Relaxed structures: Fm-3m ScS(100) on F-43m SiC(110)

6 cells of ScS(100) on 6 of SiC(110), with [011] along [1-1-1]; the film is strained by +2.4% and −3.5% in the plane and +0.4% along its normal. The learned potential PET-MAD placed the film on the substrate, for up to three pairs of terminations. DFT then relaxed up to 6 Å on each side of the interface, with the rest of the substrate held and the rest of the film rigid, and the same atoms of each slab alone.

The interface (72 C, 30 S, 30 Sc and 72 Si atoms), relaxed in r2SCAN+rVV10:
204
Lattice="6.1523 4.3503 0 -6.1523 8.7007 0 0 0 44.8" pbc="T T F"
C -0.002 1.129 7.265
C -3.079 5.479 7.265
C -0.002 5.479 7.265
C 3.074 5.479 7.265
C -3.079 9.83 7.265
C -0.002 9.83 7.265
Si 1.534 1.952 7.502
Si -1.542 6.303 7.502
Si 1.534 6.303 7.502
Si 4.61 6.303 7.502
Si -1.542 10.653 7.502
Si 1.534 10.653 7.502
Si -0.001 0.003 8.734
Si -3.077 4.353 8.734
Si -0.001 4.353 8.734
Si 3.075 4.353 8.734
Si -3.077 8.703 8.734
Si -0.001 8.703 8.734
C -1.54 3.291 8.772
C 1.536 3.291 8.772
C 4.612 3.291 8.772
C -4.616 7.641 8.772
C -1.54 7.641 8.772
C 1.536 7.641 8.772
C -0.002 1.084 10.316
Si 1.537 2.173 10.342
C -3.078 5.435 10.316
C -0.002 5.435 10.316
C 3.075 5.435 10.316
Si -1.539 6.523 10.342
Si 1.537 6.523 10.342
Si 4.613 6.523 10.342
C -3.078 9.785 10.316
C -0.002 9.785 10.316
Si -1.539 10.873 10.342
Si 1.537 10.873 10.342
Si -0.001 0.002 11.857
C -1.54 3.267 11.861
C 1.536 3.267 11.861
C 4.613 3.267 11.861
Si -3.077 4.353 11.857
Si -0.001 4.353 11.857
Si 3.075 4.353 11.857
C -4.616 7.617 11.861
C -1.54 7.617 11.861
C 1.536 7.617 11.861
Si -3.077 8.703 11.857
Si -0.001 8.703 11.857
C 0 1.088 13.396
Si -1.538 2.175 13.396
Si 1.538 2.175 13.396
C -3.076 5.438 13.396
C 0 5.438 13.396
C 3.076 5.438 13.396
Si -4.614 6.526 13.396
Si -1.538 6.525 13.396
Si 1.538 6.525 13.396
C -3.076 9.788 13.396
C 0 9.788 13.396
Si -1.538 10.876 13.396
Si 0 0 14.934
C -1.538 3.263 14.934
C 1.538 3.263 14.934
C 4.614 3.263 14.934
Si -3.076 4.35 14.934
Si 0 4.35 14.934
Si 3.076 4.35 14.934
C -4.614 7.613 14.934
C -1.538 7.613 14.934
C 1.538 7.613 14.934
Si -3.076 8.701 14.934
Si 0 8.701 14.934
C 0 1.088 16.472
Si -1.538 2.175 16.472
Si 1.538 2.175 16.472
C -3.076 5.438 16.472
C 0 5.438 16.472
C 3.076 5.438 16.472
Si -4.614 6.526 16.472
Si -1.538 6.525 16.472
Si 1.538 6.525 16.472
C -3.076 9.788 16.472
C 0 9.788 16.472
Si -1.538 10.876 16.472
Si 0 0 18.01
C -1.538 3.263 18.01
C 1.538 3.263 18.01
C 4.614 3.263 18.01
Si -3.076 4.35 18.01
Si 0 4.35 18.01
Si 3.076 4.35 18.01
C -4.614 7.613 18.01
C -1.538 7.613 18.01
C 1.538 7.613 18.01
Si -3.076 8.701 18.01
Si 0 8.701 18.01
C -0.002 1.095 19.531
C -3.076 5.438 19.544
C 0 5.44 19.547
C 3.076 5.439 19.544
Si -4.608 6.523 19.55
Si 4.608 6.532 19.545
C 0.004 9.789 19.546
Si 1.543 2.177 19.553
Si -1.54 6.529 19.554
Si 1.537 6.528 19.563
C -3.078 9.786 19.56
Si -1.539 10.869 19.55
Si 0.006 13.035 21.028
C -1.544 3.27 21.079
C 1.54 3.257 21.094
Si 3.065 4.345 21.076
Si 0.005 4.354 21.084
C -4.606 7.607 21.095
C -1.539 7.62 21.09
C 1.538 7.609 21.118
Si -3.072 8.707 21.118
Si 0.001 8.695 21.083
Si 3.071 8.706 21.084
C -1.541 11.957 21.093
C 0.003 1.147 22.54
C 3.057 5.421 22.609
C -3.06 5.459 22.616
C -0.007 5.453 22.614
Si -1.53 6.548 22.648
Si 4.581 6.509 22.6
C -0.001 9.786 22.613
Si 1.552 2.197 22.67
Si 1.542 6.537 22.705
C -3.076 9.788 22.695
Si -1.537 10.865 22.656
Si 1.536 10.865 22.663
Si 0.018 12.906 23.772
Si -2.994 4.307 24.103
Si -0.094 4.304 24.101
Si 3.037 4.279 24.14
Si 0.008 8.673 24.147
C -1.551 3.122 24.166
C 1.487 3.256 24.193
C 4.671 3.319 24.194
C -4.699 7.618 24.194
C -1.513 7.567 24.205
C 1.582 7.646 24.25
Si -3.079 8.63 24.265
Sc 4.065 6.041 25.897
Sc -0.201 11.131 25.857
Sc -1.275 6.256 26.006
Sc 1.093 3.563 26.303
Sc 1.738 8.494 26.349
S 0.274 0.992 26.93
Sc -3.323 9.198 26.961
S 3.505 3 27.123
S 1.427 6.015 27.099
S -3.832 6.648 27.083
S -1.736 3.877 27.169
S -0.78 8.749 27.155
Sc 0.262 0.883 29.581
Sc 3.387 3.052 29.622
Sc -1.756 3.785 29.635
Sc 1.328 5.948 29.599
Sc -3.815 6.662 29.62
S -3.321 9.212 29.642
S 0.813 3.412 29.666
S 3.88 5.595 29.687
S -1.242 6.317 29.702
S 1.823 8.484 29.686
Sc -0.748 8.861 29.665
S -0.211 11.395 29.685
S 0.296 0.878 32.291
S 3.373 3.053 32.291
Sc 0.809 3.416 32.291
S -1.754 3.778 32.291
Sc 3.885 5.591 32.291
S 1.322 5.953 32.291
Sc -1.242 6.316 32.291
S -3.805 6.678 32.291
Sc 1.834 8.491 32.291
S -0.729 8.854 32.291
Sc -3.292 9.216 32.291
Sc -0.216 11.391 32.291
S 0.807 3.41 34.836
S 3.883 5.586 34.836
S -1.244 6.311 34.836
S 1.832 8.486 34.836
S -3.295 9.211 34.836
S -0.219 11.386 34.836
Sc 0.296 0.873 34.923
Sc 3.372 3.048 34.923
Sc -1.755 3.773 34.923
Sc 1.321 5.948 34.923
Sc -3.806 6.673 34.923
Sc -0.729 8.849 34.923
Sc 0.809 3.412 37.3
Sc 3.885 5.587 37.3
Sc -1.242 6.312 37.3
Sc 1.834 8.488 37.3
Sc -3.293 9.212 37.3
Sc -0.217 11.388 37.3
S 0.295 0.874 37.611
S 3.371 3.049 37.611
S -1.756 3.774 37.611
S 1.321 5.949 37.611
S -3.806 6.674 37.611
S -0.73 8.85 37.611

The strained slab of Fm-3m ScS(100) alone (30 S and 30 Sc atoms), relaxed in r2SCAN+rVV10:
60
Lattice="6.1523 4.3503 0 -6.1523 8.7007 0 0 0 24" pbc="T T F"
S 0.295 0.889 6.641
S 3.371 3.065 6.641
S -1.756 3.79 6.641
S 1.32 5.965 6.641
S -3.807 6.69 6.641
S -0.731 8.865 6.641
Sc 0.808 3.427 6.996
Sc 3.884 5.602 6.996
Sc -1.243 6.327 6.996
Sc 1.833 8.503 6.996
Sc -3.294 9.228 6.996
Sc -0.218 11.403 6.996
Sc 0.296 0.89 9.343
Sc 3.372 3.065 9.343
Sc -1.755 3.79 9.343
Sc 1.321 5.965 9.343
Sc -3.806 6.69 9.343
Sc -0.73 8.865 9.343
S 0.809 3.427 9.459
S 3.885 5.603 9.459
S -1.242 6.328 9.459
S 1.834 8.503 9.459
S -3.293 9.228 9.459
S -0.217 11.403 9.459
S 0.296 0.893 12.003
S 3.372 3.068 12.003
Sc 0.809 3.43 12.003
S -1.755 3.793 12.003
Sc 3.885 5.606 12.003
S 1.321 5.968 12.003
Sc -1.242 6.33 12.003
S -3.805 6.693 12.003
Sc 1.834 8.506 12.003
S -0.729 8.868 12.003
Sc -3.293 9.231 12.003
Sc -0.217 11.406 12.003
S 0.806 3.425 14.548
S 3.882 5.6 14.548
S -1.244 6.325 14.548
S 1.832 8.501 14.548
S -3.295 9.226 14.548
S -0.219 11.401 14.548
Sc 0.296 0.888 14.635
Sc 3.372 3.063 14.635
Sc -1.755 3.788 14.635
Sc 1.321 5.963 14.635
Sc -3.806 6.688 14.635
Sc -0.73 8.863 14.635
Sc 0.808 3.427 17.012
Sc 3.885 5.602 17.012
Sc -1.242 6.327 17.012
Sc 1.834 8.502 17.012
Sc -3.293 9.227 17.012
Sc -0.217 11.402 17.012
S 0.295 0.889 17.323
S 3.371 3.064 17.323
S -1.756 3.789 17.323
S 1.32 5.964 17.323
S -3.807 6.689 17.323
S -0.731 8.864 17.323
